Relaxed structures from a DFT study of interstitial O near the interface of amorphous HfO2 on amorphous In3GaZn2O8

They can include metastable forms and reference structures, such as a clean host or a free molecule. Learned potentials proposed many of the starting structures, and made any amorphous part.

A periodic cell (Ga10Hf40In30O161Zn20, charge -1, net moment 1 μB), relaxed in HSE06:
261
Lattice="11 0 0 0 11 0 0 0 26.6804" pbc="T T T"
O 4.335 5.783 0.327
In 1.712 9.242 0.256
O 5.037 0.032 0.519
Ga 0.835 4.077 0.744
O 3.47 8.29 0.718
In 9.643 1.824 0.947
O 10.513 5.4 0.923
Zn 5.074 1.888 1.095
O 0.393 7.798 1.119
O 7.035 5.308 1.428
Zn 6.9 7.395 1.413
O 7.423 9.678 1.467
O 8.851 7.359 1.573
In 9.608 9.399 1.79
In 1.915 0.947 1.911
O 0.607 2.589 1.905
In 4.858 9.523 1.948
O 0.7 10.225 1.891
O 1.94 5.067 1.964
In 3.661 6.531 2.107
Zn 7.22 0.422 2.298
O 3.567 2.161 2.43
Zn 5.935 4.136 2.438
In 8.899 5.28 2.359
Ga 0.728 6.463 2.392
O 9.238 0.415 2.478
O 6.452 2.293 2.508
O 9.183 3.219 2.772
O 5.38 7.632 2.758
O 3.115 10.416 2.912
Zn 3.026 3.825 3.273
O 2.112 7.368 3.253
O 4.61 5.043 3.443
O 5.768 10.714 3.542
O 10.494 5.987 3.658
In 1.524 9.262 3.68
Zn 4.205 0.847 3.847
O 10.248 9.106 3.882
Zn 7.773 2.455 3.97
In 0.011 3.355 4.008
O 7.897 5.636 4.246
O 0.652 1.288 4.318
In 9.937 0.122 4.528
In 5.766 6.588 4.671
In 9.233 7.397 4.684
O 1.855 4.005 4.761
O 8.004 0.691 4.936
O 7.275 8.11 4.864
In 6.624 9.949 5.317
O 3.462 1.315 5.508
O 9.805 3.677 5.642
O 7.072 3.108 5.684
O 3.82 6.909 5.659
O 1.834 9.308 5.726
Ga 8.096 4.666 5.861
In 2.607 5.258 6.242
In 1.519 1.095 6.259
O 4.731 9.713 6.305
O 6.33 5.536 6.368
O 10.638 0.004 6.536
Ga 3.341 8.476 6.495
O 9.914 7.9 6.564
Ga 4.255 0.405 6.918
In 7.632 1.43 6.95
Zn 5.52 3.604 6.889
Zn 0.326 9.151 6.992
O 7.439 10.364 7.193
O 5.573 1.571 7.386
O 3.854 4.275 7.513
O 8.826 5.303 7.454
O 1.013 5.505 7.486
In 10.576 3.954 7.673
O 2.728 0.267 7.904
O 0.849 2.23 7.915
Ga 9.174 7.027 7.965
O 9.089 2.282 8.078
Zn 6.406 6.051 8.202
O 2.805 8.115 8.217
In 10.302 0.541 8.586
O 6.363 4.064 8.804
O 7.569 7.557 8.752
O 0.482 9.734 8.879
Zn 1.477 6.728 8.979
In 7.04 9.652 9.077
Zn 2.149 1.925 9.346
O 10.402 6.986 9.335
Zn 5.449 1.316 9.407
In 2.621 9.767 9.533
O 5.026 10.393 9.544
In 4.357 4.466 9.574
O 7.314 1.224 9.733
O 9.05 10.005 9.738
In 8.03 3.334 9.774
O 10.032 4.209 9.784
O 4.012 2.447 9.863
O 5.335 6.419 9.861
O 2.708 5.688 10.193
Ga 10.511 8.769 10.308
O 10.433 1.134 10.549
O 2.338 0.444 10.729
O 1.34 7.989 10.708
Ga 9.796 5.867 10.836
O 1.67 2.967 11.121
In 7.075 7.093 11.052
O 6.663 9.112 11.145
O 8.003 5.248 11.162
In 3.849 7.181 11.155
In 8.518 0.516 11.268
O 9.208 7.638 11.429
In 10.626 2.975 11.541
O 3.596 9.153 11.5
Ga 5.171 10.149 11.525
O 8.522 2.676 11.789
Zn 0.811 0.349 11.876
In 3.579 1.948 11.902
O 4.09 4.113 12.015
In 2.044 4.828 11.998
O 10.869 9.644 12.093
O 5.455 0.905 12.209
O 10.848 5.077 12.191
O 5.494 6.756 12.568
In 1.337 8.222 12.799
Zn 7.999 4.186 12.917
O 2.753 6.625 13.096
O 8.161 10.699 13.093
O 10.872 1.508 13.192
Ga 4.954 5.115 13.269
In 9.325 8.735 13.301
O 2.638 1.029 13.534
O 5.213 9.886 13.65
O 1.526 4.004 13.835
O 6.317 4.027 13.794
O 10.811 7.218 13.824
Zn 5.888 8.088 13.991
Hf 6.384 0.454 14.201
O 7.743 7.836 14.154
Zn 3.392 10.376 14.327
Hf 10.975 5.301 14.448
Zn 9.79 0.461 14.504
O 8.946 4.846 14.46
Hf 1.255 2.167 14.639
O 2.21 8.779 14.667
O 4.322 5.329 15.015
O 5.192 1.906 15.122
O 10.548 9.621 15.052
O 8.102 0.714 15.346
O 10.678 3.238 15.389
Hf 3.117 7.003 15.376
Zn 8.277 6.634 15.493
O 0.483 0.494 15.699
O 4.875 7.995 15.666
Hf 5.776 3.895 15.783
O 1.506 5.85 15.862
O 2.497 2.412 16.23
O 5.928 10.751 16.16
O 10.008 5.945 16.332
O 3.049 10.711 16.252
O 6.938 5.428 16.428
O 7.424 2.866 16.468
Hf 9.165 3.972 16.508
Hf 1.155 9.765 16.522
Hf 4.288 1.169 16.842
O 7.614 7.906 17.081
Hf 5.812 8.935 17.198
Hf 7.767 0.949 17.285
O 2.488 7.794 17.293
O 4.63 3.418 17.367
O 10.791 8.269 17.458
O 0.134 4.137 17.713
Hf 0.642 6.405 17.664
O 9.417 10.677 17.666
Hf 2.014 3.329 17.916
O 9.317 2.116 18.114
O 5.925 1.27 18.306
O 8.604 4.687 18.312
Hf 9.013 8.789 18.341
Hf 7.031 6.049 18.372
O 5.275 7.396 18.427
O 1.233 10.635 18.431
O 4.468 9.914 18.499
O 7.193 10.011 18.532
O 3.354 1.873 18.66
O 2.198 5.177 18.758
O 0.924 2.11 19.133
Hf 10.492 0.551 19.175
Hf 3.551 8.155 19.321
Hf 5.221 2.995 19.425
O 5.952 4.822 19.373
Hf 10.05 3.68 19.457
O 8.316 7.195 19.524
O 10.673 5.886 19.558
O 1.468 7.712 19.761
O 9.985 9.49 20.004
Hf 5.888 10.704 20.022
Hf 2.477 0.663 20.052
O 6.819 2.441 20.489
Hf 1.518 5.783 20.649
O 4.498 1.048 20.711
O 9.82 1.924 20.658
O 3.606 6.611 20.666
O 2.698 9.703 20.711
O 8.74 4.49 20.802
O 5.069 9.056 20.898
O 0.625 0.179 20.98
O 0.494 3.971 21.042
O 4.28 3.688 21.144
Hf 9.287 6.352 21.15
Hf 0.684 9.076 21.176
O 7.303 10.666 21.395
O 2.288 1.901 21.705
O 0.09 6.984 21.915
Hf 0.307 2.125 22.046
Hf 7.444 3.487 21.984
O 8.022 7.625 22.108
Hf 4.383 5.499 22.202
O 6.399 5.221 22.39
O 2.255 5.642 22.545
Hf 4.132 2.144 22.632
Hf 3.898 9.133 22.561
Hf 8.196 9.539 22.657
O 1.953 8.57 22.811
O 10.211 9.412 22.798
O 4.198 0.027 23.108
O 8.847 5.401 23.115
O 6.173 2.355 23.256
O 8.868 2.624 23.259
O 4.796 7.377 23.271
O 4.032 4.056 23.626
O 0.592 0.674 23.711
O 0.407 3.234 23.797
Hf 7.25 6.604 23.804
Hf 1.339 6.881 23.817
O 8.611 10.926 24.249
O 7.272 8.666 24.268
O 3.197 1.822 24.544
Hf 9.718 4.209 24.526
Hf 7.526 1.712 24.666
Hf 10.505 10.254 24.681
O 3.736 9.206 24.846
O 6.131 0.203 24.939
O 10.924 5.914 24.909
O 5.746 5.809 25.005
O 2.803 6.32 25.049
Hf 4.122 0.118 25.246
Hf 1.165 1.91 25.241
O 0.582 8.513 25.237
O 8.039 3.518 25.473
O 8.386 6.291 25.509
Hf 3.855 4.353 25.59
Hf 4.481 7.404 25.586
Hf 7.295 9.906 26.072
O 10.846 0.585 26.183
O 10.595 3.136 26.202
O 9.298 9.164 26.218
O 2.164 3.521 26.262
Zn 6.769 4.703 26.3
O 5.269 3.198 26.395
Hf 10.018 7.114 26.359
O 2.376 0.297 26.495
O 7.95 0.978 26.625
O 6.036 8.318 26.559

A periodic cell (Ga10Hf40In30O161Zn20, charge -2), relaxed in HSE06:
261
Lattice="11 0 0 0 11 0 0 0 26.6804" pbc="T T T"
In 1.711 9.238 0.249
O 4.337 5.778 0.324
O 5.023 0.034 0.521
Ga 0.837 4.072 0.743
O 3.467 8.286 0.717
In 9.639 1.821 0.944
O 10.515 5.397 0.925
Zn 5.07 1.888 1.096
O 0.392 7.795 1.116
O 7.034 5.307 1.429
Zn 6.899 7.394 1.41
O 7.42 9.673 1.462
O 8.85 7.356 1.572
In 9.606 9.396 1.787
In 1.915 0.942 1.911
O 0.61 2.584 1.907
In 4.856 9.521 1.943
O 0.699 10.22 1.887
O 1.941 5.063 1.961
In 3.662 6.529 2.102
Zn 7.219 0.42 2.289
O 3.566 2.157 2.435
Zn 5.937 4.135 2.441
In 8.899 5.279 2.36
Ga 0.728 6.459 2.388
O 9.237 0.412 2.477
O 6.455 2.293 2.504
O 9.183 3.216 2.768
O 5.378 7.63 2.755
O 3.112 10.412 2.913
O 2.111 7.366 3.247
Zn 3.027 3.823 3.276
O 4.609 5.042 3.441
O 5.766 10.715 3.536
O 10.493 5.99 3.656
In 1.518 9.258 3.677
Zn 4.199 0.838 3.857
O 10.243 9.105 3.877
Zn 7.774 2.454 3.973
In 0.013 3.347 4.01
O 7.895 5.637 4.244
O 0.652 1.282 4.318
In 9.933 0.119 4.534
In 5.763 6.59 4.675
In 9.231 7.396 4.685
O 1.855 4.009 4.759
O 8.002 0.693 4.936
O 7.274 8.116 4.852
In 6.62 9.953 5.315
O 3.461 1.308 5.517
O 9.803 3.676 5.636
O 7.07 3.11 5.683
O 3.817 6.914 5.652
O 1.826 9.306 5.719
Ga 8.093 4.667 5.863
In 2.606 5.26 6.248
In 1.516 1.086 6.267
O 4.727 9.715 6.297
O 6.333 5.544 6.372
O 10.633 0.003 6.538
Ga 3.335 8.48 6.492
O 9.915 7.901 6.559
Ga 4.253 0.4 6.939
Zn 5.521 3.607 6.899
In 7.625 1.431 6.961
Zn 0.325 9.151 6.999
O 7.433 10.364 7.188
O 5.568 1.576 7.387
O 8.833 5.307 7.445
O 3.858 4.285 7.514
O 1.008 5.511 7.481
In 10.575 3.954 7.678
O 2.715 0.253 7.901
O 0.852 2.234 7.912
Ga 9.175 7.03 7.966
O 9.096 2.281 8.067
Zn 6.413 6.053 8.217
O 2.793 8.12 8.207
In 10.292 0.538 8.6
O 7.573 7.563 8.738
O 6.369 4.063 8.797
O 0.464 9.733 8.881
Zn 1.47 6.734 8.984
In 7.029 9.643 9.072
O 10.399 6.988 9.335
Zn 5.451 1.328 9.425
Zn 2.136 1.934 9.358
In 2.59 9.762 9.544
O 5.019 10.408 9.518
In 4.364 4.471 9.586
O 7.319 1.246 9.725
O 9.034 10.014 9.736
In 8.038 3.343 9.779
O 10.032 4.21 9.778
O 4.004 2.453 9.858
O 5.35 6.414 9.872
O 2.712 5.694 10.178
Ga 10.495 8.772 10.333
O 10.426 1.138 10.561
O 2.322 0.453 10.729
O 1.344 7.992 10.699
Ga 9.798 5.878 10.842
O 1.668 2.977 11.12
In 7.096 7.11 11.107
In 3.859 7.187 11.15
O 6.622 9.103 11.112
O 8.006 5.256 11.152
In 8.509 0.523 11.275
O 9.219 7.649 11.447
O 3.583 9.161 11.481
Ga 5.153 10.16 11.511
In 10.625 2.971 11.565
O 8.519 2.686 11.795
Zn 0.812 0.357 11.912
In 3.559 1.957 11.908
O 4.085 4.122 12.011
In 2.039 4.849 11.987
O 10.882 9.651 12.074
O 5.426 0.913 12.183
O 10.842 5.057 12.178
O 5.49 6.767 12.57
In 1.357 8.236 12.805
Zn 8.005 4.207 12.914
O 8.051 10.691 13.05
O 2.78 6.64 13.071
O 10.887 1.523 13.225
Ga 4.931 5.136 13.274
In 9.384 8.773 13.403
O 2.618 1.024 13.542
O 5.185 9.885 13.631
O 1.548 4.044 13.83
O 6.316 4.058 13.768
O 10.85 7.184 13.767
Zn 5.888 8.104 13.989
O 7.738 7.809 14.085
Hf 6.398 0.432 14.175
Zn 3.392 10.369 14.349
Hf 10.988 5.313 14.439
O 8.936 4.891 14.454
Zn 9.874 0.492 14.63
Hf 1.28 2.205 14.672
O 2.192 8.784 14.714
O 4.337 5.343 15.034
O 10.503 9.67 14.958
O 5.22 1.919 15.093
O 8.107 0.662 15.345
O 10.682 3.322 15.36
Hf 3.127 7.006 15.427
Zn 8.272 6.653 15.466
O 4.888 8.013 15.672
Hf 5.812 3.888 15.758
O 0.483 0.803 15.92
O 1.495 5.862 15.866
O 5.903 10.743 16.144
O 2.608 2.552 16.193
O 2.987 10.784 16.236
O 10.004 5.98 16.348
O 7.47 2.85 16.423
O 6.979 5.413 16.433
Hf 0.974 9.956 16.398
Hf 9.165 4.02 16.492
Hf 4.294 1.202 16.805
O 7.634 7.909 17.058
Hf 5.836 8.939 17.199
Hf 7.782 0.937 17.274
O 4.752 3.399 17.379
O 2.621 7.597 17.386
O 10.838 8.284 17.446
O 9.464 10.643 17.629
O 0.092 4.114 17.713
Hf 0.659 6.419 17.668
Hf 1.955 3.3 17.908
O 9.289 2.065 18.172
O 5.93 1.249 18.297
O 8.591 4.648 18.329
Hf 9.044 8.765 18.31
Hf 7.031 6.031 18.379
O 5.327 7.384 18.437
O 4.481 9.875 18.506
O 7.225 10.016 18.52
O 1.217 10.635 18.457
O 3.34 1.877 18.634
O 2.188 5.096 18.788
Hf 10.482 0.521 19.189
O 0.897 2.098 19.162
Hf 3.552 8.107 19.275
Hf 5.227 2.979 19.412
O 5.973 4.813 19.422
Hf 10.029 3.648 19.465
O 8.33 7.178 19.507
O 10.671 5.863 19.56
O 1.457 7.676 19.753
Hf 2.47 0.63 20.013
O 9.978 9.466 20.004
Hf 5.907 10.703 20.014
O 6.819 2.408 20.486
Hf 1.512 5.75 20.648
O 4.497 1.033 20.689
O 9.816 1.899 20.693
O 3.61 6.588 20.653
O 2.712 9.668 20.692
O 8.739 4.476 20.82
O 5.117 9.07 20.933
O 0.635 0.152 20.991
O 4.288 3.671 21.147
O 0.479 3.958 21.061
Hf 9.29 6.341 21.141
Hf 0.693 9.053 21.159
O 7.337 10.679 21.379
O 2.296 1.881 21.683
O 0.087 6.97 21.92
Hf 0.323 2.106 22.037
Hf 7.428 3.467 21.974
O 8.017 7.616 22.096
Hf 4.387 5.484 22.188
O 6.401 5.209 22.399
O 2.259 5.63 22.545
Hf 3.906 9.126 22.54
Hf 4.123 2.128 22.617
Hf 8.198 9.531 22.641
O 1.952 8.558 22.802
O 10.209 9.401 22.797
O 4.197 0.019 23.104
O 8.855 5.409 23.125
O 6.163 2.341 23.259
O 8.844 2.626 23.27
O 4.787 7.366 23.272
O 4.03 4.045 23.622
O 0.599 0.659 23.715
O 0.397 3.215 23.798
Hf 7.253 6.598 23.798
Hf 1.338 6.873 23.807
O 8.604 10.92 24.247
O 7.274 8.66 24.261
O 3.189 1.812 24.538
Hf 9.714 4.199 24.522
Hf 7.517 1.71 24.668
Hf 10.501 10.246 24.672
O 3.728 9.201 24.847
O 6.127 0.192 24.941
O 10.925 5.906 24.91
O 5.748 5.803 25.004
O 2.799 6.312 25.05
Hf 4.118 0.112 25.24
Hf 1.162 1.901 25.242
O 0.58 8.507 25.234
O 8.043 3.51 25.49
O 8.382 6.291 25.515
Hf 3.855 4.348 25.583
Hf 4.479 7.398 25.574
Hf 7.296 9.896 26.062
O 10.837 0.58 26.18
O 10.597 3.134 26.206
O 9.298 9.157 26.217
O 2.166 3.513 26.262
Zn 6.769 4.704 26.3
O 5.269 3.192 26.39
Hf 10.02 7.107 26.355
O 2.37 0.293 26.494
O 7.944 0.969 26.628
O 6.032 8.314 26.554

A periodic cell (Ga10Hf40In30O161Zn20, charge +2), relaxed in HSE06:
261
Lattice="11 0 0 0 11 0 0 0 26.6804" pbc="T T T"
O 4.353 5.778 0.336
In 1.729 9.252 0.291
O 5.056 0.03 0.553
O 3.49 8.29 0.736
Ga 0.836 4.083 0.76
O 10.517 5.401 0.924
In 9.649 1.829 0.963
Zn 5.06 1.898 1.103
O 0.419 7.789 1.136
O 7.027 5.319 1.432
Zn 6.918 7.413 1.43
O 7.446 9.662 1.472
O 8.873 7.362 1.59
In 9.629 9.407 1.807
O 0.594 2.603 1.918
O 0.715 10.211 1.935
In 1.892 0.949 1.97
O 1.944 5.062 1.99
In 4.852 9.526 1.983
In 3.668 6.526 2.112
Zn 7.216 0.422 2.255
In 8.896 5.279 2.34
O 3.553 2.168 2.422
Zn 5.936 4.141 2.449
Ga 0.743 6.464 2.414
O 9.237 0.418 2.493
O 6.422 2.286 2.53
O 9.159 3.22 2.776
O 5.388 7.633 2.77
O 3.123 10.417 2.963
Zn 3.02 3.82 3.286
O 2.132 7.349 3.294
O 4.601 5.043 3.461
O 5.797 10.713 3.558
O 10.509 5.949 3.667
In 1.559 9.243 3.739
Zn 4.259 0.882 3.806
O 10.281 9.113 3.911
Zn 7.762 2.417 3.962
In 10.984 3.411 3.981
O 7.905 5.655 4.23
O 0.654 1.332 4.295
In 9.958 0.143 4.521
In 5.774 6.596 4.649
In 9.239 7.399 4.657
O 1.85 3.939 4.802
O 7.281 8.104 4.913
O 8.029 0.684 4.976
In 6.656 9.956 5.333
O 3.481 1.381 5.451
O 9.799 3.706 5.648
O 7.074 3.094 5.673
O 3.859 6.9 5.745
Ga 8.087 4.664 5.825
O 1.868 9.205 5.807
In 1.535 1.308 6.214
In 2.609 5.259 6.204
O 6.306 5.491 6.316
O 4.746 9.738 6.335
O 10.704 0.086 6.533
O 9.886 7.963 6.542
Ga 3.402 8.466 6.563
Ga 4.252 0.452 6.833
Zn 5.491 3.598 6.813
Zn 0.293 9.215 6.947
In 7.623 1.452 6.966
O 7.438 10.39 7.235
O 5.558 1.583 7.398
O 8.775 5.35 7.444
O 0.991 5.552 7.423
O 3.813 4.212 7.474
In 10.539 4.014 7.649
O 2.735 0.396 7.851
O 0.844 2.328 7.932
Ga 9.117 7.093 7.914
O 9.079 2.334 8.092
Zn 6.457 6.039 8.114
O 2.987 8.153 8.395
In 10.333 0.618 8.555
O 7.53 7.591 8.748
O 6.353 4.082 8.778
O 0.507 9.777 8.872
Zn 1.333 6.661 8.954
In 7.048 9.672 9.105
O 10.359 7.053 9.276
Zn 5.385 1.299 9.391
Zn 2.101 2.074 9.385
In 2.62 10 9.423
In 4.358 4.434 9.5
O 4.989 10.361 9.627
O 7.251 1.302 9.719
In 8.022 3.401 9.746
O 5.331 6.399 9.726
O 10.038 4.287 9.795
O 9.056 10.079 9.756
O 3.978 2.455 9.904
O 2.685 5.632 10.109
Ga 10.519 8.804 10.254
In 3.707 7.419 10.403
O 10.438 1.25 10.513
O 1.322 7.899 10.671
O 2.29 0.526 10.754
Ga 9.766 5.94 10.784
In 6.938 7.053 11.037
In 8.507 0.663 11.193
O 1.633 3.042 11.211
O 7.988 5.292 11.18
O 6.686 9.11 11.209
O 9.159 7.686 11.332
O 3.506 9.114 11.515
In 10.614 3.084 11.585
Ga 5.133 10.106 11.597
Zn 0.712 0.376 11.819
O 8.545 2.751 11.769
In 3.553 1.955 11.947
In 2.056 4.915 11.994
O 10.846 9.637 12.045
O 4.015 4.086 12.092
O 5.379 0.889 12.25
O 10.866 5.331 12.181
O 5.293 6.784 12.473
In 1.554 8.43 12.664
Zn 8.105 4.256 12.941
In 8.934 8.947 12.935
O 8.112 10.885 13.043
O 10.854 1.472 13.194
Ga 5.016 5.117 13.191
O 2.085 6.471 13.415
O 2.6 1.023 13.599
O 5.213 9.828 13.614
O 6.425 4.126 13.779
O 1.24 3.955 13.927
O 7.729 7.677 13.982
Zn 5.831 7.989 13.957
O 10.848 7.791 14.097
Hf 6.276 0.439 14.241
O 9.399 4.469 14.381
Hf 0.127 5.632 14.37
Zn 3.414 10.396 14.404
Zn 9.569 0.846 14.522
O 2.455 8.732 14.532
Hf 1.236 2.17 14.633
O 4.316 5.291 14.925
O 10.189 8.814 14.914
O 5.19 1.958 15.092
O 0.032 9.885 15.209
Hf 3.126 6.946 15.32
O 7.969 0.385 15.453
Zn 8.278 6.778 15.566
O 10.499 2.197 15.708
O 4.908 7.907 15.678
Hf 5.829 3.926 15.757
O 1.535 5.822 15.919
O 5.584 10.702 16.084
O 2.455 2.467 16.215
O 10.04 5.978 16.168
O 7.539 2.826 16.328
O 2.802 10.86 16.259
Hf 9.335 3.823 16.4
O 6.942 5.487 16.352
Hf 4.27 1.235 16.834
Hf 1.389 9.544 16.895
O 7.65 7.958 17.06
O 2.452 7.86 17.232
Hf 5.792 8.921 17.188
O 4.665 3.381 17.32
Hf 7.816 0.969 17.367
O 10.783 8.223 17.544
O 0.138 4.092 17.57
Hf 0.59 6.338 17.685
O 9.492 10.708 17.712
Hf 2.027 3.323 17.94
O 8.686 4.689 18.132
O 5.936 1.276 18.271
O 9.246 2.114 18.263
Hf 7.112 6.021 18.332
O 5.324 7.405 18.446
Hf 9.011 8.833 18.399
O 4.464 9.897 18.507
O 7.196 10.061 18.475
O 1.265 10.607 18.565
O 3.354 1.878 18.674
O 2.162 5.181 18.729
O 0.895 2.123 19.124
Hf 10.474 0.578 19.295
O 6.008 4.788 19.273
Hf 5.253 2.994 19.448
Hf 10.049 3.697 19.455
O 10.693 5.865 19.525
O 8.35 7.194 19.507
Hf 3.699 8.159 19.509
O 1.574 7.742 19.805
Hf 5.888 10.711 20.023
Hf 2.499 0.695 20.134
O 9.995 9.513 20.053
O 6.841 2.42 20.489
O 4.519 1.04 20.723
O 9.824 1.973 20.726
O 8.68 4.525 20.688
Hf 1.552 5.797 20.673
O 3.669 6.514 20.671
O 2.734 9.752 20.806
O 5.069 9.029 20.914
O 0.635 0.211 21.045
O 0.486 4.003 21.042
O 4.343 3.69 21.163
Hf 9.306 6.348 21.169
Hf 0.721 9.09 21.226
O 7.321 10.616 21.355
O 2.308 1.951 21.737
O 0.124 6.991 21.882
Hf 7.5 3.477 21.992
Hf 0.319 2.167 22.116
O 8.056 7.619 22.107
Hf 4.42 5.492 22.273
O 6.436 5.206 22.399
O 2.273 5.646 22.558
Hf 4.168 2.158 22.678
Hf 3.905 9.164 22.653
Hf 8.23 9.535 22.667
O 10.243 9.4 22.822
O 1.973 8.574 22.852
O 4.226 0.058 23.142
O 8.884 5.364 23.064
O 6.214 2.357 23.25
O 8.911 2.628 23.278
O 4.809 7.388 23.281
O 0.605 0.693 23.743
O 4.049 4.044 23.654
O 0.442 3.267 23.836
Hf 7.286 6.592 23.814
Hf 1.365 6.874 23.852
O 7.306 8.654 24.265
O 8.632 10.924 24.252
O 3.222 1.835 24.585
Hf 9.728 4.226 24.566
Hf 7.549 1.708 24.686
Hf 10.527 10.255 24.711
O 10.95 5.92 24.923
O 3.766 9.218 24.864
O 6.15 0.206 24.96
O 5.77 5.815 25.002
O 2.828 6.314 25.059
Hf 4.142 0.135 25.296
Hf 1.182 1.908 25.284
O 0.608 8.513 25.264
O 8.043 3.517 25.484
O 8.442 6.247 25.48
Hf 3.855 4.343 25.621
Hf 4.509 7.401 25.608
Hf 7.316 9.896 26.08
O 10.863 0.575 26.217
O 10.598 3.13 26.214
O 9.316 9.157 26.226
O 2.169 3.524 26.294
Zn 6.766 4.692 26.311
O 5.281 3.195 26.402
Hf 10.047 7.123 26.375
O 2.39 0.302 26.531
O 7.963 0.972 26.645
O 6.067 8.307 26.554
